Relaxed crystal structures

CsTh2Te6 (Amm2), relaxed in HSE06:
{"group": "Amm2", "cell": {"a": 6.109, "b": 4.448, "c": 25.535}, "sites": [["Cs", "2a", 0, 0, 0.252], ["Th", "2a", 0, 0, 0.0666], ["Th", "2b", 0.5, 0, 0.432], ["Te", "2a", 0, 0, 0.4772], ["Te", "2b", 0.5, 0, 0.0213], ["Te", "4c", 0.2498, 0, 0.6361], ["Te", "4c", 0.2519, 0, 0.8628]]}
